Relaxed structures from a DFT study of an adlayer of atomic N on Mo/N-terminated β-Mo2N(001)

They can include metastable forms and reference structures, such as a clean host or a free molecule. Learned potentials proposed many of the starting structures, and made any amorphous part.

A slab (Mo72N46), relaxed in rev-vdW-DF2 with the first 72 atoms held:
118
Lattice="12.0037 0 0 -3.0009 9.0027 0 0 0 25" pbc="T T F"
Mo 1.511 1.5 6
Mo 7.512 1.5 6
Mo -1.49 4.501 6
Mo 4.511 4.501 6
Mo 1.51 7.502 6
Mo 7.512 7.502 6
N 0.01 0 6.094
N 6.012 0 6.094
N 3.011 3.001 6.094
N 9.013 3.001 6.094
N 0.01 6.002 6.094
N 6.012 6.002 6.094
Mo 4.511 1.5 6.188
Mo 10.513 1.5 6.188
Mo 1.511 4.501 6.188
Mo 7.512 4.501 6.188
Mo -1.49 7.502 6.188
Mo 4.511 7.502 6.188
Mo 3.011 0 7.997
Mo 9.013 0 7.997
Mo 0.01 3.001 7.997
Mo 6.012 3.001 7.997
Mo 3.011 6.002 7.997
Mo 9.013 6.002 7.997
N 1.511 1.5 8.091
N 7.512 1.5 8.091
N -1.49 4.501 8.091
N 4.511 4.501 8.091
N 1.51 7.502 8.091
N 7.512 7.502 8.091
Mo 0.01 0 8.185
Mo 6.012 0 8.185
Mo 3.011 3.001 8.185
Mo 9.013 3.001 8.185
Mo 0.01 6.002 8.185
Mo 6.012 6.002 8.185
Mo 4.511 1.5 9.993
Mo 10.513 1.5 9.993
Mo 1.511 4.501 9.993
Mo 7.512 4.501 9.993
Mo -1.49 7.502 9.993
Mo 4.511 7.502 9.993
N 3.011 0 10.088
N 9.013 0 10.088
N 0.01 3.001 10.088
N 6.012 3.001 10.088
N 3.011 6.002 10.088
N 9.013 6.002 10.088
Mo 1.511 1.5 10.182
Mo 7.512 1.5 10.182
Mo -1.49 4.501 10.182
Mo 4.511 4.501 10.182
Mo 1.51 7.502 10.182
Mo 7.512 7.502 10.182
Mo 0.01 0 11.99
Mo 6.012 0 11.99
Mo 3.011 3.001 11.99
Mo 9.013 3.001 11.99
Mo 0.01 6.002 11.99
Mo 6.012 6.002 11.99
N 4.511 1.5 12.084
N 10.513 1.5 12.084
N 1.511 4.501 12.084
N 7.512 4.501 12.084
N -1.49 7.502 12.084
N 4.511 7.502 12.084
Mo 3.011 0 12.178
Mo 9.013 0 12.178
Mo 0.01 3.001 12.178
Mo 6.012 3.001 12.178
Mo 3.011 6.002 12.178
Mo 9.013 6.002 12.178
Mo 10.491 4.497 14.042
N 11.989 0.011 14.133
N 5.934 0.092 14.068
Mo 7.515 1.531 14.084
Mo 10.493 1.485 14.133
N 8.998 3.022 14.117
N 2.928 3.095 14.065
Mo 4.514 4.523 14.098
Mo 7.449 4.489 14.128
Mo 1.408 4.598 14.141
N -0.054 6.046 14.142
N 5.984 6.029 14.104
Mo -1.511 7.536 14.139
Mo 7.488 7.509 14.05
Mo 1.489 1.522 14.195
Mo 4.454 1.574 14.235
Mo 1.473 7.531 14.197
Mo 4.495 7.534 14.216
Mo 3.08 2.734 16.099
Mo -0.091 3.041 16.107
Mo 6.015 3.028 16.116
Mo 8.997 6.004 16.11
Mo 2.978 6.057 16.135
Mo 3.044 8.706 16.082
Mo 6.067 8.997 16.105
Mo 2.955 0.03 16.154
N 7.484 1.453 16.172
N 10.526 1.475 16.238
N 1.496 4.458 16.226
N 4.453 4.467 16.196
N 7.541 4.453 16.218
N 10.441 4.481 16.169
N 7.479 7.456 16.183
N 1.389 1.472 16.276
N 1.369 7.438 16.283
N 4.64 7.374 16.295
N -1.489 7.478 16.253
N 4.644 1.384 16.377
Mo 8.999 2.92 16.867
Mo -0.052 5.887 16.91
Mo 6.043 5.868 16.899
Mo 8.981 8.899 16.905
N 8.981 2.938 18.509
N 6.04 5.853 18.542
N 8.964 8.898 18.547
N -0.058 5.88 18.553

A slab (Mo72N46), relaxed in rev-vdW-DF2 with the first 72 atoms held:
118
Lattice="12.0037 0 0 -3.0009 9.0027 0 0 0 25" pbc="T T F"
Mo 1.511 1.5 6
Mo 7.512 1.5 6
Mo -1.49 4.501 6
Mo 4.511 4.501 6
Mo 1.51 7.502 6
Mo 7.512 7.502 6
N 0.01 0 6.094
N 6.012 0 6.094
N 3.011 3.001 6.094
N 9.013 3.001 6.094
N 0.01 6.002 6.094
N 6.012 6.002 6.094
Mo 4.511 1.5 6.188
Mo 10.513 1.5 6.188
Mo 1.511 4.501 6.188
Mo 7.512 4.501 6.188
Mo -1.49 7.502 6.188
Mo 4.511 7.502 6.188
Mo 3.011 0 7.997
Mo 9.013 0 7.997
Mo 0.01 3.001 7.997
Mo 6.012 3.001 7.997
Mo 3.011 6.002 7.997
Mo 9.013 6.002 7.997
N 1.511 1.5 8.091
N 7.512 1.5 8.091
N -1.49 4.501 8.091
N 4.511 4.501 8.091
N 1.51 7.502 8.091
N 7.512 7.502 8.091
Mo 0.01 0 8.185
Mo 6.012 0 8.185
Mo 3.011 3.001 8.185
Mo 9.013 3.001 8.185
Mo 0.01 6.002 8.185
Mo 6.012 6.002 8.185
Mo 4.511 1.5 9.993
Mo 10.513 1.5 9.993
Mo 1.511 4.501 9.993
Mo 7.512 4.501 9.993
Mo -1.49 7.502 9.993
Mo 4.511 7.502 9.993
N 3.011 0 10.088
N 9.013 0 10.088
N 0.01 3.001 10.088
N 6.012 3.001 10.088
N 3.011 6.002 10.088
N 9.013 6.002 10.088
Mo 1.511 1.5 10.182
Mo 7.512 1.5 10.182
Mo -1.49 4.501 10.182
Mo 4.511 4.501 10.182
Mo 1.51 7.502 10.182
Mo 7.512 7.502 10.182
Mo 0.01 0 11.99
Mo 6.012 0 11.99
Mo 3.011 3.001 11.99
Mo 9.013 3.001 11.99
Mo 0.01 6.002 11.99
Mo 6.012 6.002 11.99
N 4.511 1.5 12.084
N 10.513 1.5 12.084
N 1.511 4.501 12.084
N 7.512 4.501 12.084
N -1.49 7.502 12.084
N 4.511 7.502 12.084
Mo 3.011 0 12.178
Mo 9.013 0 12.178
Mo 0.01 3.001 12.178
Mo 6.012 3.001 12.178
Mo 3.011 6.002 12.178
Mo 9.013 6.002 12.178
Mo 7.494 1.503 14.041
Mo -1.503 4.535 14.044
Mo 1.495 7.534 14.041
N 5.979 0.037 14.1
N 11.926 0.087 14.077
Mo 10.416 1.611 14.132
N 2.933 3.072 14.086
N 8.961 3.058 14.14
Mo 7.504 4.53 14.135
Mo 1.4 4.558 14.141
N 5.995 6.04 14.116
N -0.041 6.067 14.11
Mo 4.479 7.536 14.135
Mo 7.488 7.506 14.088
Mo 1.45 1.547 14.228
Mo 4.443 1.512 14.237
Mo 4.518 4.552 14.177
Mo -1.529 7.558 14.24
Mo 8.976 0.031 16.098
Mo 3.341 2.991 16.105
Mo 5.967 3.006 16.116
Mo -0.031 3.072 16.118
Mo 8.978 5.97 16.102
Mo 3.017 6.079 16.1
Mo -2.693 8.98 16.113
Mo -0.027 8.97 16.14
N 7.516 1.533 16.17
N 10.569 1.48 16.215
N -1.494 4.547 16.175
N 1.593 4.483 16.209
N 7.517 4.459 16.245
N 1.517 7.534 16.179
N 4.586 7.475 16.229
N 7.571 7.577 16.176
N 4.598 1.346 16.3
N 1.588 1.643 16.345
N 4.604 4.658 16.261
N -1.403 7.349 16.31
Mo 9.09 2.982 16.845
Mo 0.145 5.948 16.881
Mo 6.184 6.057 16.908
Mo 3.127 8.946 16.881
N 9.079 2.982 18.489
N 0.151 5.933 18.526
N 3.121 8.944 18.524
N 6.187 6.074 18.551

A slab (Mo72N46), relaxed in rev-vdW-DF2 with the first 72 atoms held:
118
Lattice="12.0037 0 0 -3.0009 9.0027 0 0 0 25" pbc="T T F"
Mo 1.511 1.5 6
Mo 7.512 1.5 6
Mo -1.49 4.501 6
Mo 4.511 4.501 6
Mo 1.51 7.502 6
Mo 7.512 7.502 6
N 0.01 0 6.094
N 6.012 0 6.094
N 3.011 3.001 6.094
N 9.013 3.001 6.094
N 0.01 6.002 6.094
N 6.012 6.002 6.094
Mo 4.511 1.5 6.188
Mo 10.513 1.5 6.188
Mo 1.511 4.501 6.188
Mo 7.512 4.501 6.188
Mo -1.49 7.502 6.188
Mo 4.511 7.502 6.188
Mo 3.011 0 7.997
Mo 9.013 0 7.997
Mo 0.01 3.001 7.997
Mo 6.012 3.001 7.997
Mo 3.011 6.002 7.997
Mo 9.013 6.002 7.997
N 1.511 1.5 8.091
N 7.512 1.5 8.091
N -1.49 4.501 8.091
N 4.511 4.501 8.091
N 1.51 7.502 8.091
N 7.512 7.502 8.091
Mo 0.01 0 8.185
Mo 6.012 0 8.185
Mo 3.011 3.001 8.185
Mo 9.013 3.001 8.185
Mo 0.01 6.002 8.185
Mo 6.012 6.002 8.185
Mo 4.511 1.5 9.993
Mo 10.513 1.5 9.993
Mo 1.511 4.501 9.993
Mo 7.512 4.501 9.993
Mo -1.49 7.502 9.993
Mo 4.511 7.502 9.993
N 3.011 0 10.088
N 9.013 0 10.088
N 0.01 3.001 10.088
N 6.012 3.001 10.088
N 3.011 6.002 10.088
N 9.013 6.002 10.088
Mo 1.511 1.5 10.182
Mo 7.512 1.5 10.182
Mo -1.49 4.501 10.182
Mo 4.511 4.501 10.182
Mo 1.51 7.502 10.182
Mo 7.512 7.502 10.182
Mo 0.01 0 11.99
Mo 6.012 0 11.99
Mo 3.011 3.001 11.99
Mo 9.013 3.001 11.99
Mo 0.01 6.002 11.99
Mo 6.012 6.002 11.99
N 4.511 1.5 12.084
N 10.513 1.5 12.084
N 1.511 4.501 12.084
N 7.512 4.501 12.084
N -1.49 7.502 12.084
N 4.511 7.502 12.084
Mo 3.011 0 12.178
Mo 9.013 0 12.178
Mo 0.01 3.001 12.178
Mo 6.012 3.001 12.178
Mo 3.011 6.002 12.178
Mo 9.013 6.002 12.178
Mo 7.533 7.51 14.031
N 11.966 0.041 14.093
N 5.914 0.089 14.059
Mo 1.475 1.513 14.077
Mo 7.462 1.56 14.128
N 2.913 3.091 14.061
N 8.93 3.083 14.076
Mo 1.413 4.605 14.135
Mo 7.392 4.585 14.126
N -0.043 6.062 14.134
N 5.961 6.079 14.114
Mo 1.478 7.524 14.077
Mo -1.489 7.56 14.131
Mo 4.441 1.581 14.232
Mo 10.538 1.615 14.216
Mo -1.5 4.537 14.156
Mo 4.458 4.544 14.213
Mo 4.429 7.471 14.216
Mo 2.961 -0.001 16.105
Mo 3.283 2.95 16.095
Mo -0.048 3.031 16.144
Mo 5.998 3.042 16.144
Mo 9.315 2.964 16.097
Mo 2.969 6.048 16.123
Mo 9.003 6.071 16.09
Mo 3.299 8.925 16.062
N 1.553 1.579 16.185
N 7.575 1.612 16.23
N 1.556 4.465 16.214
N 7.599 4.472 16.199
N -1.411 4.638 16.246
N -1.428 7.446 16.234
N 7.558 7.534 16.192
N 1.542 7.598 16.186
N 10.643 1.366 16.261
N 4.554 4.612 16.298
N 4.621 7.339 16.316
N 4.635 1.384 16.351
Mo 6.011 8.973 16.714
Mo 6.189 5.931 16.915
Mo 0.185 6.023 16.885
Mo -2.809 8.988 16.858
N 8.931 0.061 18.368
N 0.203 6.032 18.53
N -2.749 9 18.502
N 6.223 5.832 18.557

A slab (Mo72N48), relaxed in rev-vdW-DF2 with the first 72 atoms held:
120
Lattice="12.0037 0 0 -3.0009 9.0027 0 0 0 25" pbc="T T F"
Mo 1.511 1.5 6
Mo 7.512 1.5 6
Mo -1.49 4.501 6
Mo 4.511 4.501 6
Mo 1.51 7.502 6
Mo 7.512 7.502 6
N 0.01 0 6.094
N 6.012 0 6.094
N 3.011 3.001 6.094
N 9.013 3.001 6.094
N 0.01 6.002 6.094
N 6.012 6.002 6.094
Mo 4.511 1.5 6.188
Mo 10.513 1.5 6.188
Mo 1.511 4.501 6.188
Mo 7.512 4.501 6.188
Mo -1.49 7.502 6.188
Mo 4.511 7.502 6.188
Mo 3.011 0 7.997
Mo 9.013 0 7.997
Mo 0.01 3.001 7.997
Mo 6.012 3.001 7.997
Mo 3.011 6.002 7.997
Mo 9.013 6.002 7.997
N 1.511 1.5 8.091
N 7.512 1.5 8.091
N -1.49 4.501 8.091
N 4.511 4.501 8.091
N 1.51 7.502 8.091
N 7.512 7.502 8.091
Mo 0.01 0 8.185
Mo 6.012 0 8.185
Mo 3.011 3.001 8.185
Mo 9.013 3.001 8.185
Mo 0.01 6.002 8.185
Mo 6.012 6.002 8.185
Mo 4.511 1.5 9.993
Mo 10.513 1.5 9.993
Mo 1.511 4.501 9.993
Mo 7.512 4.501 9.993
Mo -1.49 7.502 9.993
Mo 4.511 7.502 9.993
N 3.011 0 10.088
N 9.013 0 10.088
N 0.01 3.001 10.088
N 6.012 3.001 10.088
N 3.011 6.002 10.088
N 9.013 6.002 10.088
Mo 1.511 1.5 10.182
Mo 7.512 1.5 10.182
Mo -1.49 4.501 10.182
Mo 4.511 4.501 10.182
Mo 1.51 7.502 10.182
Mo 7.512 7.502 10.182
Mo 0.01 0 11.99
Mo 6.012 0 11.99
Mo 3.011 3.001 11.99
Mo 9.013 3.001 11.99
Mo 0.01 6.002 11.99
Mo 6.012 6.002 11.99
N 4.511 1.5 12.084
N 10.513 1.5 12.084
N 1.511 4.501 12.084
N 7.512 4.501 12.084
N -1.49 7.502 12.084
N 4.511 7.502 12.084
Mo 3.011 0 12.178
Mo 9.013 0 12.178
Mo 0.01 3.001 12.178
Mo 6.012 3.001 12.178
Mo 3.011 6.002 12.178
Mo 9.013 6.002 12.178
N 0.007 0.003 14.125
N 6.009 0.003 14.125
Mo 1.508 1.501 14.062
Mo 4.504 1.502 14.135
Mo 7.51 1.501 14.063
Mo 10.507 1.502 14.135
N 3.008 3.003 14.126
N 9.01 3.003 14.126
Mo -1.492 4.503 14.063
Mo 1.507 4.5 14.135
Mo 4.51 4.503 14.062
Mo 7.508 4.501 14.135
N 0.008 6.004 14.125
N 6.01 6.004 14.125
Mo -1.496 7.503 14.135
Mo 1.509 7.503 14.063
Mo 4.507 7.503 14.135
Mo 7.511 7.503 14.062
Mo 3.008 0.003 16.105
Mo 9.009 0.003 16.105
Mo 0.007 3.003 16.104
Mo 6.009 3.004 16.104
Mo 3.008 6.003 16.104
Mo 9.01 6.004 16.105
N 1.505 1.501 16.171
N 4.508 1.503 16.227
N 7.507 1.502 16.172
N 10.509 1.502 16.227
N -1.495 4.502 16.172
N 1.507 4.503 16.227
N 4.507 4.502 16.171
N 7.508 4.504 16.227
N -1.494 7.505 16.228
N 1.506 7.503 16.171
N 4.508 7.504 16.228
N 7.507 7.503 16.171
Mo 0.003 0.001 16.864
Mo 6.005 0.001 16.864
Mo 3.004 3.002 16.865
Mo 9.006 3.002 16.864
Mo 0.004 6.002 16.864
Mo 6.005 6.002 16.865
N 0.002 0.001 18.503
N 6.004 0.001 18.502
N 3.003 3.002 18.503
N 9.004 3.002 18.503
N 0.002 6.003 18.502
N 6.003 6.003 18.503

A slab (Mo72N48), relaxed in rev-vdW-DF2 with the first 72 atoms held:
120
Lattice="12.0037 0 0 -3.0009 9.0027 0 0 0 25" pbc="T T F"
Mo 1.511 1.5 6
Mo 7.512 1.5 6
Mo -1.49 4.501 6
Mo 4.511 4.501 6
Mo 1.51 7.502 6
Mo 7.512 7.502 6
N 0.01 0 6.094
N 6.012 0 6.094
N 3.011 3.001 6.094
N 9.013 3.001 6.094
N 0.01 6.002 6.094
N 6.012 6.002 6.094
Mo 4.511 1.5 6.188
Mo 10.513 1.5 6.188
Mo 1.511 4.501 6.188
Mo 7.512 4.501 6.188
Mo -1.49 7.502 6.188
Mo 4.511 7.502 6.188
Mo 3.011 0 7.997
Mo 9.013 0 7.997
Mo 0.01 3.001 7.997
Mo 6.012 3.001 7.997
Mo 3.011 6.002 7.997
Mo 9.013 6.002 7.997
N 1.511 1.5 8.091
N 7.512 1.5 8.091
N -1.49 4.501 8.091
N 4.511 4.501 8.091
N 1.51 7.502 8.091
N 7.512 7.502 8.091
Mo 0.01 0 8.185
Mo 6.012 0 8.185
Mo 3.011 3.001 8.185
Mo 9.013 3.001 8.185
Mo 0.01 6.002 8.185
Mo 6.012 6.002 8.185
Mo 4.511 1.5 9.993
Mo 10.513 1.5 9.993
Mo 1.511 4.501 9.993
Mo 7.512 4.501 9.993
Mo -1.49 7.502 9.993
Mo 4.511 7.502 9.993
N 3.011 0 10.088
N 9.013 0 10.088
N 0.01 3.001 10.088
N 6.012 3.001 10.088
N 3.011 6.002 10.088
N 9.013 6.002 10.088
Mo 1.511 1.5 10.182
Mo 7.512 1.5 10.182
Mo -1.49 4.501 10.182
Mo 4.511 4.501 10.182
Mo 1.51 7.502 10.182
Mo 7.512 7.502 10.182
Mo 0.01 0 11.99
Mo 6.012 0 11.99
Mo 3.011 3.001 11.99
Mo 9.013 3.001 11.99
Mo 0.01 6.002 11.99
Mo 6.012 6.002 11.99
N 4.511 1.5 12.084
N 10.513 1.5 12.084
N 1.511 4.501 12.084
N 7.512 4.501 12.084
N -1.49 7.502 12.084
N 4.511 7.502 12.084
Mo 3.011 0 12.178
Mo 9.013 0 12.178
Mo 0.01 3.001 12.178
Mo 6.012 3.001 12.178
Mo 3.011 6.002 12.178
Mo 9.013 6.002 12.178
Mo 7.502 1.488 14.048
Mo 4.565 4.49 14.025
Mo 10.493 4.487 14.04
Mo 1.47 7.549 14.025
N 5.981 0.004 14.103
N 11.995 0.015 14.132
Mo 10.513 1.518 14.144
N 8.989 3.011 14.118
N 2.954 3.101 14.067
Mo 1.311 4.463 14.124
Mo 7.465 4.491 14.125
N -0.023 6.041 14.129
N 5.992 6.027 14.118
Mo -1.5 7.54 14.138
Mo 7.501 7.519 14.051
Mo 4.577 7.592 14.131
Mo 1.468 1.542 14.226
Mo 4.479 1.529 14.245
Mo 3.072 2.748 16.091
Mo -0.097 3.037 16.119
Mo 6.037 3.025 16.087
N 4.506 4.456 16.123
Mo 9.002 6.006 16.087
Mo 0.017 9 16.132
Mo 6.019 8.992 16.12
N 7.509 1.472 16.16
N 10.5 1.474 16.238
N 1.487 4.443 16.191
N 7.509 4.495 16.22
N 10.452 4.496 16.158
N -1.489 7.493 16.234
N 1.479 7.484 16.178
N 4.505 7.453 16.218
N 7.512 7.494 16.164
N 4.646 1.398 16.323
N 1.404 1.474 16.306
Mo 2.976 5.946 16.668
Mo -0.031 5.945 16.836
Mo 6.049 6.019 16.834
Mo 8.988 2.963 16.855
Mo 3.064 8.927 16.874
Mo 8.997 8.933 16.907
N 3.02 5.818 18.319
N 8.978 2.974 18.495
N -0.125 5.94 18.475
N 6.132 6.036 18.472
N 8.982 8.9 18.546
N 3.101 8.998 18.514

A slab (Mo72N48), relaxed in rev-vdW-DF2 with the first 72 atoms held:
120
Lattice="12.0037 0 0 -3.0009 9.0027 0 0 0 25" pbc="T T F"
Mo 1.511 1.5 6
Mo 7.512 1.5 6
Mo -1.49 4.501 6
Mo 4.511 4.501 6
Mo 1.51 7.502 6
Mo 7.512 7.502 6
N 0.01 0 6.094
N 6.012 0 6.094
N 3.011 3.001 6.094
N 9.013 3.001 6.094
N 0.01 6.002 6.094
N 6.012 6.002 6.094
Mo 4.511 1.5 6.188
Mo 10.513 1.5 6.188
Mo 1.511 4.501 6.188
Mo 7.512 4.501 6.188
Mo -1.49 7.502 6.188
Mo 4.511 7.502 6.188
Mo 3.011 0 7.997
Mo 9.013 0 7.997
Mo 0.01 3.001 7.997
Mo 6.012 3.001 7.997
Mo 3.011 6.002 7.997
Mo 9.013 6.002 7.997
N 1.511 1.5 8.091
N 7.512 1.5 8.091
N -1.49 4.501 8.091
N 4.511 4.501 8.091
N 1.51 7.502 8.091
N 7.512 7.502 8.091
Mo 0.01 0 8.185
Mo 6.012 0 8.185
Mo 3.011 3.001 8.185
Mo 9.013 3.001 8.185
Mo 0.01 6.002 8.185
Mo 6.012 6.002 8.185
Mo 4.511 1.5 9.993
Mo 10.513 1.5 9.993
Mo 1.511 4.501 9.993
Mo 7.512 4.501 9.993
Mo -1.49 7.502 9.993
Mo 4.511 7.502 9.993
N 3.011 0 10.088
N 9.013 0 10.088
N 0.01 3.001 10.088
N 6.012 3.001 10.088
N 3.011 6.002 10.088
N 9.013 6.002 10.088
Mo 1.511 1.5 10.182
Mo 7.512 1.5 10.182
Mo -1.49 4.501 10.182
Mo 4.511 4.501 10.182
Mo 1.51 7.502 10.182
Mo 7.512 7.502 10.182
Mo 0.01 0 11.99
Mo 6.012 0 11.99
Mo 3.011 3.001 11.99
Mo 9.013 3.001 11.99
Mo 0.01 6.002 11.99
Mo 6.012 6.002 11.99
N 4.511 1.5 12.084
N 10.513 1.5 12.084
N 1.511 4.501 12.084
N 7.512 4.501 12.084
N -1.49 7.502 12.084
N 4.511 7.502 12.084
Mo 3.011 0 12.178
Mo 9.013 0 12.178
Mo 0.01 3.001 12.178
Mo 6.012 3.001 12.178
Mo 3.011 6.002 12.178
Mo 9.013 6.002 12.178
Mo 1.54 1.471 14.006
Mo -1.496 4.56 14.026
Mo 10.473 1.3 14.122
Mo 4.527 1.506 14.14
N 9.122 2.943 14.067
N 3.002 2.987 14.125
Mo 4.504 4.51 14.06
Mo 1.61 4.561 14.127
N 0.03 5.987 14.114
N 6.024 5.967 14.098
Mo -1.516 7.474 14.128
Mo 1.515 7.487 14.053
Mo 4.501 7.516 14.149
Mo 7.484 7.468 14.053
N -2.962 8.975 14.133
N 3.011 8.999 14.13
Mo 7.549 1.47 14.223
Mo 7.549 4.45 14.241
Mo 2.983 0.023 16.091
Mo 6.024 2.992 16.128
Mo 8.773 3.052 16.095
N 10.48 4.493 16.125
Mo 2.985 5.991 16.123
Mo 9.034 6.018 16.083
Mo 6.035 8.923 16.123
N 1.487 1.469 16.157
N 4.488 1.509 16.234
N 10.461 1.485 16.19
N 1.483 4.494 16.223
N 4.485 4.476 16.173
N -1.498 7.504 16.221
N 1.488 7.496 16.156
N 4.453 7.522 16.23
N 7.479 7.453 16.169
N 7.461 1.404 16.308
N 7.4 4.624 16.311
Mo -0.022 2.977 16.661
Mo 2.984 2.994 16.846
Mo 0.011 6.044 16.836
Mo 8.958 8.952 16.828
Mo 5.876 6.025 16.888
Mo 2.914 8.977 16.898
N -0.136 2.996 18.313
N 3.071 3.001 18.485
N 5.867 6.039 18.529
N 0.021 6.132 18.473
N 2.883 8.949 18.537
N 8.951 8.855 18.467

A slab (Mo72N48), relaxed in rev-vdW-DF2 with the first 72 atoms held:
120
Lattice="12.0037 0 0 -3.0009 9.0027 0 0 0 25" pbc="T T F"
Mo 1.511 1.5 6
Mo 7.512 1.5 6
Mo -1.49 4.501 6
Mo 4.511 4.501 6
Mo 1.51 7.502 6
Mo 7.512 7.502 6
N 0.01 0 6.094
N 6.012 0 6.094
N 3.011 3.001 6.094
N 9.013 3.001 6.094
N 0.01 6.002 6.094
N 6.012 6.002 6.094
Mo 4.511 1.5 6.188
Mo 10.513 1.5 6.188
Mo 1.511 4.501 6.188
Mo 7.512 4.501 6.188
Mo -1.49 7.502 6.188
Mo 4.511 7.502 6.188
Mo 3.011 0 7.997
Mo 9.013 0 7.997
Mo 0.01 3.001 7.997
Mo 6.012 3.001 7.997
Mo 3.011 6.002 7.997
Mo 9.013 6.002 7.997
N 1.511 1.5 8.091
N 7.512 1.5 8.091
N -1.49 4.501 8.091
N 4.511 4.501 8.091
N 1.51 7.502 8.091
N 7.512 7.502 8.091
Mo 0.01 0 8.185
Mo 6.012 0 8.185
Mo 3.011 3.001 8.185
Mo 9.013 3.001 8.185
Mo 0.01 6.002 8.185
Mo 6.012 6.002 8.185
Mo 4.511 1.5 9.993
Mo 10.513 1.5 9.993
Mo 1.511 4.501 9.993
Mo 7.512 4.501 9.993
Mo -1.49 7.502 9.993
Mo 4.511 7.502 9.993
N 3.011 0 10.088
N 9.013 0 10.088
N 0.01 3.001 10.088
N 6.012 3.001 10.088
N 3.011 6.002 10.088
N 9.013 6.002 10.088
Mo 1.511 1.5 10.182
Mo 7.512 1.5 10.182
Mo -1.49 4.501 10.182
Mo 4.511 4.501 10.182
Mo 1.51 7.502 10.182
Mo 7.512 7.502 10.182
Mo 0.01 0 11.99
Mo 6.012 0 11.99
Mo 3.011 3.001 11.99
Mo 9.013 3.001 11.99
Mo 0.01 6.002 11.99
Mo 6.012 6.002 11.99
N 4.511 1.5 12.084
N 10.513 1.5 12.084
N 1.511 4.501 12.084
N 7.512 4.501 12.084
N -1.49 7.502 12.084
N 4.511 7.502 12.084
Mo 3.011 0 12.178
Mo 9.013 0 12.178
Mo 0.01 3.001 12.178
Mo 6.012 3.001 12.178
Mo 3.011 6.002 12.178
Mo 9.013 6.002 12.178
Mo 4.523 4.472 14.004
Mo 1.482 7.544 14.018
N 5.986 0.006 14.122
N 11.995 0.022 14.099
Mo 1.489 1.505 14.053
Mo 4.489 1.535 14.129
N 2.988 3.034 14.121
N 8.93 3.084 14.061
Mo 1.389 4.412 14.128
Mo -1.499 4.518 14.145
Mo 7.407 4.622 14.13
N 0.021 6.017 14.124
N 5.936 6.062 14.137
Mo -1.496 7.508 14.134
Mo 7.516 7.537 14.053
Mo 4.597 7.634 14.13
Mo 7.485 1.514 14.154
Mo 10.495 1.54 14.244
Mo 9.007 0.024 16.12
Mo 9.179 2.812 16.086
Mo 0.015 3.002 16.121
Mo 5.912 3.055 16.085
N 4.496 4.521 16.148
Mo 8.977 6.056 16.097
Mo 0.042 8.987 16.097
N 1.507 1.494 16.162
N 4.519 1.493 16.225
N 7.478 1.542 16.238
N 1.506 4.487 16.224
N 7.531 4.463 16.195
N 10.479 4.512 16.233
N -1.455 7.468 16.215
N 1.514 7.512 16.172
N 4.531 7.52 16.229
N 7.508 7.543 16.175
N 10.663 1.365 16.305
Mo 3.017 6.009 16.655
Mo 3.01 2.947 16.839
Mo 6.096 5.991 16.826
Mo 6.034 0.035 16.862
Mo -0.013 5.976 16.851
Mo -2.882 8.921 16.895
N 3.027 6.002 18.312
N 6.026 0.11 18.5
N 2.987 2.87 18.478
N -0.093 5.988 18.489
N 6.182 6.006 18.466
N -2.876 8.912 18.535
